Relaxed crystal structures

Sc2AsP (P4/nmm), relaxed in r2SCAN:
{"group": "P4/nmm", "origin": 2, "cell": {"a": 3.819, "c": 10.794}, "sites": [["Sc", "2c", 0.25, 0.25, 0.1299], ["P", "2c", 0.25, 0.25, 0.3764], ["Sc", "2c", 0.25, 0.25, 0.6207], ["As", "2c", 0.25, 0.25, 0.874]]}

Sc2BiAs (P4/nmm), relaxed in r2SCAN:
{"group": "P4/nmm", "origin": 2, "cell": {"a": 4.076, "c": 11.503}, "sites": [["Sc", "2c", 0.25, 0.25, 0.1476], ["As", "2c", 0.25, 0.25, 0.3816], ["Sc", "2c", 0.25, 0.25, 0.6133], ["Bi", "2c", 0.25, 0.25, 0.8761]]}

Sc2AsP (P4/nmm), relaxed in r2SCAN:
{"group": "P4/nmm", "origin": 2, "cell": {"a": 3.818, "c": 21.589}, "sites": [["Sc", "2c", 0.25, 0.25, 0.0635], ["As", "2c", 0.25, 0.25, 0.1904], ["Sc", "2c", 0.25, 0.25, 0.3172], ["P", "2c", 0.25, 0.25, 0.4389], ["Sc", "2c", 0.25, 0.25, 0.5614], ["P", "2c", 0.25, 0.25, 0.6844], ["Sc", "2c", 0.25, 0.25, 0.8074], ["As", "2c", 0.25, 0.25, 0.9361]]}

Sc2AsP (R-3m), relaxed in PBEsol:
{"group": "R-3m", "cell": {"a": 3.765, "c": 18.487}, "sites": [["Sc", "6c", 0, 0, 0.2528], ["P", "3a", 0, 0, 0], ["As", "3b", 0, 0, 0.5]]}

Sc2AsS (P4/nmm), relaxed in r2SCAN:
{"group": "P4/nmm", "origin": 2, "cell": {"a": 3.782, "c": 10.701}, "sites": [["Sc", "2c", 0.25, 0.25, 0.1273], ["S", "2c", 0.25, 0.25, 0.3787], ["Sc", "2c", 0.25, 0.25, 0.6236], ["As", "2c", 0.25, 0.25, 0.8721]]}

Sc2PN (P63/mmc), relaxed in r2SCAN:
{"group": "P6_3/mmc", "cell": {"a": 3.408, "c": 11.81}, "sites": [["Sc", "4f", "1/3", "2/3", 0.6045], ["N", "2a", 0, 0, 0], ["P", "2c", "1/3", "2/3", 0.25]]}

Sc2AsP (I41/amd), relaxed in r2SCAN:
{"group": "I4_1/amd", "origin": 1, "cell": {"a": 5.399, "c": 10.795}, "sites": [["Sc", "8e", 0, 0, 0.2462], ["P", "4a", 0, 0, 0], ["As", "4b", 0, 0, 0.5]]}

Sc2SbAs (P4/nmm), relaxed in r2SCAN:
{"group": "P4/nmm", "origin": 2, "cell": {"a": 4.029, "c": 11.353}, "sites": [["Sc", "2c", 0.25, 0.25, 0.14], ["As", "2c", 0.25, 0.25, 0.3794], ["Sc", "2c", 0.25, 0.25, 0.6155], ["Sb", "2c", 0.25, 0.25, 0.8747]]}

Sc2AsP (P63/mmc), relaxed in r2SCAN:
{"group": "P6_3/mmc", "cell": {"a": 3.804, "c": 12.723}, "sites": [["Sc", "4f", "1/3", "2/3", 0.6184], ["P", "2a", 0, 0, 0], ["As", "2c", "1/3", "2/3", 0.25]]}

Sc2AsP (Fd-3m), relaxed in r2SCAN:
{"group": "Fd-3m", "origin": 2, "cell": {"a": 10.793}, "sites": [["Sc", "32e", 0.2475, 0.2475, 0.2475], ["P", "16c", 0, 0, 0], ["As", "16d", 0.5, 0.5, 0.5]]}
